Relaxed point defects in CdZn3Te4 (P-43m)

Each is one defect in a periodic cell, named by the atoms that it adds and removes. Nearby atoms may have rearranged, and its site needn't be the most stable one. Unless it was free, the lattice is the bulk crystal's, which may come from another functional.

Li in place of one Zn atom (Cd6LiTe24Zn17, charge +1), relaxed in r2SCAN+rVV10:
48
Lattice="-6.1919 -6.1919 6.1919 -6.1919 6.1919 6.1919 -6.1919 0 -12.3838" pbc="T T T"
Te -10.734 4.551 -7.78
Te -7.981 1.515 -7.688
Cd -12.286 -0.027 -6.282
Zn -9.382 -2.887 -6.237
Cd -6.294 0.002 -6.149
Zn -9.366 2.993 -6.075
Te -11.332 -4.027 -4.777
Te -13.484 -2.144 -4.825
Te -13.945 4.622 -4.619
Te -7.84 -1.627 -4.519
Te -10.863 1.558 -4.487
Zn -3.184 -0.11 -3.218
Zn -12.448 3.102 -3.09
Zn -9.238 0.045 -3.038
Zn -15.789 0.356 -2.737
Li -12.43 -3.065 -2.476
Te -7.826 -4.572 -1.573
Te -4.602 -1.628 -1.603
Te -7.748 1.658 -1.615
Te -10.652 -1.496 -1.497
Te -14.007 1.683 -1.46
Te -10.862 4.543 -1.529
Cd -6.17 0.03 -0.011
Zn -9.297 3.03 0.005
Zn -9.292 -3.045 0.073
Cd -12.336 0.008 0.052
Te -4.546 1.68 1.531
Te -10.8 -4.601 1.566
Te -13.978 -1.647 1.591
Te -7.758 -1.573 1.606
Te -7.797 4.536 1.563
Te -10.766 1.616 1.665
Zn -6.202 -3.116 3.025
Zn -3.082 0.061 2.976
Zn -12.308 -3.093 3.101
Zn -9.239 0.019 3.094
Zn -12.394 3.075 3.108
Zn -6.178 3.096 3.057
Zn -15.168 -0.378 3.482
Te -7.825 -4.711 4.353
Te -4.567 -1.563 4.375
Te -10.689 -1.603 4.581
Te -7.749 1.61 4.593
Zn -9.192 -3.236 6.008
Cd -6.227 -6.166 6.084
Cd -12.371 -0.057 6.171
Zn -9.217 3.142 6.159
Te -10.744 1.609 7.719

Li in place of one Zn atom (Cd12LiTe48Zn35, charge -1), relaxed in r2SCAN+rVV10:
96
Lattice="6.1919 12.3838 6.1919 6.1919 6.1919 -12.3838 -6.1919 12.3838 -6.1919" pbc="T T T"
Zn 0 15.494 -15.478
Zn 3.102 24.757 -15.442
Te 4.576 13.992 -13.993
Te 1.607 16.978 -13.991
Zn 3.097 9.319 -12.373
Cd 0.004 12.39 -12.39
Cd 6.149 12.36 -12.359
Zn 3.088 15.479 -12.389
Cd -0.044 18.601 -12.414
Zn 3.099 21.707 -12.394
Cd 6.187 24.775 -12.382
Te 4.544 10.773 -10.774
Te 1.595 14.005 -10.78
Te -1.609 16.965 -10.775
Te 4.591 16.959 -10.78
Te 1.614 20.18 -10.795
Te 7.805 20.169 -10.768
Te 4.601 23.158 -10.764
Zn 0.012 9.286 -9.292
Li 6.189 9.278 -9.287
Zn -3.091 12.38 -9.287
Zn 3.09 12.371 -9.324
Zn -0.004 15.485 -9.297
Zn 6.191 15.458 -9.291
Zn 3.091 18.571 -9.302
Zn 9.298 18.564 -9.274
Zn 6.197 21.668 -9.287
Zn 3.1 24.763 -9.289
Zn 9.282 24.766 -9.285
Zn 3.088 6.185 -9.249
Te 4.529 7.795 -7.802
Te 1.608 10.772 -7.796
Te 7.84 10.775 -7.803
Te -1.595 13.989 -7.819
Te 4.576 13.976 -7.803
Te 1.608 16.969 -7.802
Te 7.795 16.955 -7.798
Te 4.583 20.176 -7.808
Te 10.768 20.179 -7.789
Te 1.606 23.154 -7.801
Te 7.788 23.156 -7.81
Te 4.578 26.381 -7.802
Zn 3.091 3.097 -6.186
Cd 0.001 6.197 -6.187
Zn 3.089 9.243 -6.195
Zn -3.092 9.291 -6.193
Cd -6.154 12.409 -6.167
Cd -0.005 12.378 -6.198
Cd 6.233 12.361 -6.222
Zn -3.093 15.436 -6.183
Zn 3.096 15.468 -6.201
Zn 9.297 15.477 -6.181
Cd -0.004 18.574 -6.192
Cd 6.194 18.577 -6.191
Zn 3.103 21.667 -6.195
Te 1.599 7.786 -4.558
Te -1.589 10.754 -4.585
Te 4.583 10.773 -4.603
Te -4.538 13.985 -4.583
Te 1.605 13.99 -4.583
Te 7.798 13.991 -4.578
Te -1.608 16.967 -4.589
Te 4.584 16.958 -4.589
Te 10.773 16.979 -4.583
Te 1.619 20.175 -4.588
Te 7.802 20.175 -4.586
Te 4.589 23.157 -4.592
Zn -0.004 3.095 -3.077
Zn 3.09 6.17 -3.085
Zn 0 9.272 -3.087
Zn 6.194 9.284 -3.118
Zn -3.095 12.379 -3.132
Zn 3.094 12.366 -3.108
Zn -0.01 15.477 -3.097
Zn 6.187 15.464 -3.092
Zn 3.101 18.561 -3.092
Zn 0.02 21.674 -3.097
Te 1.606 4.575 -1.587
Te 4.587 7.8 -1.617
Te 1.609 10.769 -1.603
Te -1.613 13.988 -1.611
Te 4.57 13.98 -1.61
Te 7.773 16.945 -1.6
Te 1.604 16.961 -1.601
Te -1.59 20.205 -1.612
Te 4.583 20.181 -1.615
Te 1.613 23.158 -1.612
Zn 3.092 9.275 0.003
Cd -0.004 12.389 -0.006
Cd 6.194 12.386 -0.001
Zn 3.095 15.472 0.008
Te 1.615 7.782 1.608
Te 4.59 10.769 1.605
Te 7.796 13.989 1.616
Te 4.582 16.964 1.61
Te 1.609 20.189 1.609

Sb in place of one Te atom (Cd6SbTe23Zn18, charge +3), loosely relaxed in r2SCAN+rVV10:
48
Lattice="-6.1919 -6.1919 6.1919 -6.1919 6.1919 6.1919 -6.1919 0 -12.3838" pbc="T T T"
Te -7.865 -1.63 -10.703
Te -10.811 -1.674 -7.731
Te -8.029 1.485 -7.672
Cd -5.983 0.204 -6.345
Zn -9.488 3.057 -6.158
Zn -9.183 -2.859 -6.02
Te -7.54 -1.368 -4.667
Te -10.869 1.589 -4.54
Sb -10.408 -3.83 -3.747
Zn -9.099 0.163 -3.229
Zn -3.105 -0.005 -3.066
Zn -12.49 3.015 -3.069
Zn -6.11 3.03 -3.114
Zn -12.88 -3.126 -2.896
Te -8.132 -4.501 -2.027
Te -10.642 -1.583 -1.837
Te -4.597 -1.675 -1.66
Te -7.739 1.655 -1.601
Te -10.84 4.461 -1.589
Te -14.142 1.66 -1.52
Cd -12.476 0.04 -0.082
Cd -6.138 -0.015 -0.065
Zn -9.271 -2.99 0.028
Zn -9.282 3.044 0.01
Te -13.884 -1.799 1.437
Te -10.753 1.492 1.523
Te -10.654 -4.537 1.585
Te -7.728 -1.585 1.577
Te -4.617 1.602 1.602
Te -7.864 4.573 1.615
Zn -12.318 3.108 2.903
Zn -6.213 -3.106 3.111
Zn -3.236 -0.056 3.09
Zn -9.225 -0.006 3.065
Zn -6.215 3.073 3.079
Zn -15.089 -0.688 3.365
Te -10.76 -1.588 4.513
Te -7.86 -4.513 4.6
Te -7.809 1.607 4.576
Cd -6.525 5.923 5.942
Zn -9.359 -3.066 6.233
Cd -6.209 -0.001 6.159
Zn -9.283 3.092 6.164
Cd -12.237 -0.207 6.351
Te -7.846 -1.559 7.808
Te -10.822 1.657 7.767
Zn -9.354 0.073 9.285
Te -10.784 -1.589 10.749

Sb in place of one Te atom (Cd12SbTe47Zn36, charge -1), relaxed in r2SCAN+rVV10:
96
Lattice="6.1919 12.3838 6.1919 6.1919 6.1919 -12.3838 -6.1919 12.3838 -6.1919" pbc="T T T"
Zn -0.002 15.505 -15.478
Zn 3.039 18.633 -15.53
Te 1.621 16.968 -13.987
Te 4.583 20.187 -13.988
Zn 3.13 9.294 -12.378
Cd 0.007 12.397 -12.386
Zn -3.097 15.479 -12.375
Zn 3.084 15.477 -12.389
Cd 0.002 18.589 -12.412
Zn 3.096 21.681 -12.406
Te 4.585 10.789 -10.758
Te 1.613 13.997 -10.77
Te -1.596 16.977 -10.788
Te 4.59 16.962 -10.78
Te 1.614 20.189 -10.782
Te 4.588 23.164 -10.78
Zn 3.129 6.19 -9.279
Zn 6.251 9.246 -9.343
Zn 0.007 9.286 -9.288
Zn -3.086 12.382 -9.255
Zn 3.088 12.372 -9.293
Zn -0.007 15.471 -9.292
Zn 6.192 15.473 -9.286
Zn 3.096 18.57 -9.297
Zn 6.198 21.675 -9.292
Zn 3.099 24.761 -9.285
Te 4.582 7.828 -7.8
Te 1.595 10.784 -7.786
Te 7.788 10.796 -7.785
Te -1.608 14.019 -7.801
Te 4.57 13.995 -7.8
Te 1.606 16.971 -7.806
Te 7.801 16.964 -7.795
Te 4.586 20.186 -7.807
Te 1.604 23.16 -7.793
Te 7.804 23.156 -7.794
Te 4.58 26.381 -7.802
Cd 0 6.205 -6.186
Zn -3.093 9.315 -6.189
Zn 3.09 9.278 -6.197
Cd -0.029 12.396 -6.188
Cd 6.195 12.402 -6.184
Zn 3.084 15.479 -6.189
Zn 9.294 15.481 -6.175
Cd 0.008 18.593 -6.189
Cd 6.205 18.591 -6.187
Zn 3.111 21.679 -6.189
Cd -6.117 12.46 -6.122
Zn -3.149 15.436 -6.129
Te 1.612 7.805 -4.576
Te -1.605 10.779 -4.569
Te 4.577 10.78 -4.587
Sb -4.573 14.01 -4.572
Te 1.599 13.997 -4.574
Te 7.797 13.999 -4.564
Te -1.592 16.988 -4.595
Te 4.591 16.969 -4.588
Te 10.78 16.973 -4.603
Te 1.628 20.189 -4.587
Te 7.819 20.188 -4.578
Te 4.594 23.169 -4.581
Zn 0.007 3.103 -3.061
Zn -3.094 6.187 -3.095
Zn 3.089 6.181 -3.102
Zn -0.009 9.286 -3.107
Zn 6.191 9.288 -3.105
Zn 3.086 12.377 -3.095
Zn -0.025 15.489 -3.091
Zn 6.194 15.487 -3.081
Zn -3.087 18.556 -3.087
Zn 3.099 18.569 -3.091
Zn 0.016 21.671 -3.092
Te 1.627 4.596 -1.604
Te -1.607 7.797 -1.606
Te 4.582 7.804 -1.62
Te 1.602 10.77 -1.602
Te 4.576 13.994 -1.606
Te 1.605 16.971 -1.603
Te 7.803 16.977 -1.599
Te -1.61 20.193 -1.61
Te 4.581 20.19 -1.609
Te 1.591 23.163 -1.606
Cd 0.002 6.182 0.002
Zn 3.095 9.282 0.002
Cd 0 12.407 0
Cd 6.197 12.4 0.012
Zn 3.092 15.484 0.008
Cd 0.005 18.597 0.005
Te 1.614 7.795 1.615
Te 4.589 10.773 1.607
Te 1.62 13.989 1.62
Te 7.806 13.996 1.628
Te 4.593 16.965 1.611
Te 1.616 20.196 1.617
Zn 3.111 12.384 3.111
Te 4.588 13.978 4.587

Sb in place of one Te atom (Cd12SbTe47Zn36, charge +1), relaxed in r2SCAN+rVV10:
96
Lattice="6.1919 12.3838 6.1919 6.1919 6.1919 -12.3838 -6.1919 12.3838 -6.1919" pbc="T T T"
Zn 3.091 24.758 -15.471
Te 1.603 16.951 -14.017
Te 4.578 20.154 -13.992
Te 4.561 26.375 -13.99
Zn 3.066 15.482 -12.404
Cd 0.002 18.562 -12.412
Cd 6.19 18.565 -12.383
Zn 3.108 21.664 -12.398
Cd 6.177 24.768 -12.393
Cd 6.168 6.242 -12.287
Te 4.549 10.784 -10.79
Te 1.568 13.998 -10.772
Te 7.784 13.975 -10.772
Te 4.564 16.95 -10.785
Te -1.626 16.959 -10.792
Te 1.603 20.167 -10.795
Te 7.774 20.176 -10.762
Te 4.562 23.16 -10.783
Te 7.773 26.366 -10.776
Zn 6.178 9.296 -9.373
Zn 3.057 12.395 -9.291
Zn -0.04 15.484 -9.277
Zn 6.169 15.47 -9.292
Zn 3.086 18.57 -9.297
Zn 9.255 18.561 -9.286
Zn 0.008 21.652 -9.299
Zn 6.161 21.674 -9.289
Zn 3.071 24.761 -9.29
Zn 9.267 24.761 -9.294
Zn 6.156 27.868 -9.298
Zn -3.127 12.404 -9.249
Te 4.596 7.78 -7.849
Te 7.78 10.748 -7.815
Te 1.591 10.758 -7.809
Te -1.649 14.005 -7.757
Te 4.557 13.979 -7.801
Te 7.768 16.947 -7.799
Te 1.59 16.959 -7.799
Te 4.55 20.187 -7.793
Te 10.747 20.157 -7.8
Te 1.583 23.153 -7.797
Te 7.767 23.158 -7.799
Te 4.551 26.374 -7.808
Zn 3.1 9.28 -6.228
Cd -0.024 12.377 -6.191
Cd 6.169 12.372 -6.203
Zn 9.235 15.448 -6.191
Zn 3.063 15.48 -6.18
Cd 0.008 18.617 -6.198
Cd 6.161 18.572 -6.195
Zn 3.074 21.691 -6.172
Zn 9.264 21.665 -6.206
Cd 6.157 24.775 -6.193
Zn -3.14 15.522 -6.107
Te 1.608 7.783 -4.619
Te -1.607 10.734 -4.589
Te 4.58 10.741 -4.598
Sb -4.568 13.975 -4.596
Te 1.598 13.967 -4.582
Te 7.757 13.971 -4.577
Te 10.719 16.93 -4.606
Te -1.575 16.992 -4.576
Te 4.56 16.96 -4.581
Te 1.595 20.204 -4.559
Te 7.776 20.178 -4.589
Te 4.554 23.174 -4.559
Zn -3.124 12.409 -3.169
Zn -0.019 3.092 -3.068
Zn 3.087 6.19 -3.116
Zn 0.013 9.267 -3.107
Zn 3.099 12.364 -3.1
Zn -0.015 15.461 -3.083
Zn 6.159 15.481 -3.081
Zn 3.065 18.568 -3.091
Zn 9.258 18.56 -3.107
Zn -0.018 21.697 -3.061
Zn 6.159 21.663 -3.098
Te 1.612 4.582 -1.617
Te -1.621 7.793 -1.621
Te 4.571 7.795 -1.622
Te 1.609 10.753 -1.609
Te 4.559 13.98 -1.604
Te 1.594 16.948 -1.606
Te 7.771 16.961 -1.606
Te 4.55 20.179 -1.609
Te 1.569 23.182 -1.575
Cd -0.007 6.192 -0.018
Zn 3.088 9.273 0.009
Cd 6.172 12.384 0.011
Zn 3.068 15.466 0.013
Zn 9.254 15.472 0.002
Cd 6.152 18.57 0.001
Zn 3.056 21.673 0
Te 4.565 10.768 1.614
Te 7.776 13.991 1.622
Te 4.563 16.948 1.615

Sb in place of one Te atom (Cd12SbTe47Zn36, atomic moments summing to 0.6 μB), relaxed in r2SCAN+rVV10:
96
Lattice="6.1919 12.3838 6.1919 6.1919 6.1919 -12.3838 -6.1919 12.3838 -6.1919" pbc="T T T"
Te 1.609 16.934 -13.99
Zn 3.087 15.457 -12.387
Cd -0.012 18.56 -12.414
Zn 3.082 21.661 -12.421
Te 4.547 10.773 -10.785
Te 1.596 13.977 -10.788
Te -1.618 16.955 -10.796
Te 4.575 16.954 -10.787
Te 1.599 20.173 -10.8
Te 4.565 23.144 -10.801
Zn 6.14 9.193 -9.37
Zn 3.073 12.376 -9.297
Zn -0.002 15.476 -9.312
Zn 6.183 15.47 -9.303
Zn 3.083 18.568 -9.307
Zn 6.175 21.662 -9.31
Zn 3.085 24.752 -9.301
Zn 6.189 27.845 -9.281
Te 7.764 10.73 -7.852
Te 4.538 7.791 -7.794
Te 1.589 10.763 -7.81
Te -1.602 13.986 -7.843
Te 4.571 13.983 -7.814
Te 1.6 16.961 -7.81
Te 7.793 16.956 -7.808
Te 4.57 20.172 -7.819
Te 10.757 20.19 -7.815
Te 1.595 23.146 -7.813
Te 7.776 23.148 -7.822
Te 4.561 26.36 -7.812
Zn 3.071 9.283 -6.193
Cd -0.029 12.37 -6.205
Cd 6.187 12.362 -6.222
Zn -3.169 15.392 -6.23
Zn 3.08 15.467 -6.199
Zn 9.282 15.47 -6.206
Cd -0.02 18.561 -6.2
Cd 6.175 18.566 -6.207
Cd 12.365 18.598 -6.199
Zn 3.085 21.657 -6.209
Zn 9.262 21.673 -6.203
Cd 6.178 24.757 -6.205
Te 1.596 7.784 -4.597
Te -1.604 10.742 -4.585
Te 4.578 10.767 -4.596
Sb -4.559 13.991 -4.564
Te 1.587 13.98 -4.594
Te 7.791 13.978 -4.6
Te -1.645 16.931 -4.622
Te 4.572 16.954 -4.599
Te 10.778 16.963 -4.579
Te 1.595 20.173 -4.588
Te 7.788 20.165 -4.599
Te 4.571 23.137 -4.603
Zn -3.149 12.364 -3.151
Zn 3.087 6.183 -3.118
Zn -0.002 9.265 -3.105
Zn 6.187 9.274 -3.113
Zn 3.082 12.375 -3.112
Zn -0.033 15.471 -3.111
Zn 6.173 15.465 -3.107
Zn 3.084 18.559 -3.106
Zn 9.264 18.563 -3.092
Zn -0.016 21.664 -3.098
Zn 6.184 21.657 -3.111
Zn 3.097 24.756 -3.113
Te 1.604 4.581 -1.642
Te -1.621 7.782 -1.622
Te 4.572 7.793 -1.623
Te 1.6 10.762 -1.619
Te -1.624 13.965 -1.627
Te 4.566 13.979 -1.621
Te 7.778 16.942 -1.618
Te 1.587 16.95 -1.625
Te -1.626 20.162 -1.625
Te 4.57 20.168 -1.629
Te 1.61 23.159 -1.599
Cd -0.015 6.162 -0.018
Zn 3.082 9.277 -0.01
Cd -0.013 12.375 -0.016
Cd 6.179 12.372 -0.016
Zn 3.077 15.468 -0.014
Zn 9.27 15.464 -0.004
Cd -0.012 18.56 -0.014
Cd 6.176 18.564 -0.012
Zn 3.099 21.653 0
Te 1.595 7.783 1.594
Te 4.576 10.764 1.6
Te 1.598 13.978 1.599
Te 7.784 13.97 1.599
Te 4.565 16.952 1.589
Te 1.592 20.167 1.594
Zn 3.08 6.16 3.074
Zn 3.083 12.37 3.083
Zn 6.184 15.478 3.078
Zn 3.083 18.563 3.082
